Relaxed crystal structures

PuMgNi (Cmcm), relaxed in r2SCAN:
{"group": "Cmcm", "cell": {"a": 3.518, "b": 17.571, "c": 4.089}, "sites": [["Pu", "4c", 0, 0.4134, 0.25], ["Mg", "4c", 0, 0.2046, 0.25], ["Ni", "4c", 0, 0.0464, 0.25]]}

Pu3Mg4Ni4 (Immm), relaxed in r2SCAN:
{"group": "Immm", "cell": {"a": 3.556, "b": 32.173, "c": 3.891}, "sites": [["Pu", "2a", 0, 0, 0], ["Pu", "4h", 0, 0.1055, 0.5], ["Ni", "4g", 0, 0.4632, 0], ["Ni", "4h", 0, 0.4172, 0.5], ["Mg", "4h", 0, 0.3298, 0.5], ["Mg", "4h", 0, 0.222, 0.5]]}

PuMg2Ni2 (Pmmn), relaxed in r2SCAN:
{"group": "Pmmn", "origin": 2, "cell": {"a": 3.444, "b": 3.872, "c": 13.974}, "sites": [["Pu", "2b", 0.25, 0.75, 0.0863], ["Ni", "2b", 0.25, 0.75, 0.8544], ["Ni", "2a", 0.25, 0.25, 0.7523], ["Mg", "2a", 0.25, 0.25, 0.2995], ["Mg", "2a", 0.25, 0.25, 0.5655]]}

PuNi2Al (R-3m), relaxed in r2SCAN:
{"group": "R-3m", "cell": {"a": 4.479, "c": 10.873}, "sites": [["Pu", "3a", 0, 0, 0], ["Ni", "6c", 0, 0, 0.2609], ["Al", "3b", 0, 0, 0.5]]}

Pu2Ni3Al (R-3m), relaxed in r2SCAN:
{"group": "R-3m", "cell": {"a": 5.254, "c": 11.863}, "sites": [["Pu", "6c", 0, 0, 0.3818], ["Ni", "9d", 0.5, 0, 0.5], ["Al", "3a", 0, 0, 0]]}

PuHfNi2 (Amm2), relaxed in r2SCAN:
{"group": "Amm2", "cell": {"a": 4.237, "b": 3.369, "c": 9.791}, "sites": [["Pu", "2a", 0, 0, 0.152], ["Hf", "2b", 0.5, 0, 0.8652], ["Ni", "2a", 0, 0, 0.4209], ["Ni", "2b", 0.5, 0, 0.5767]]}
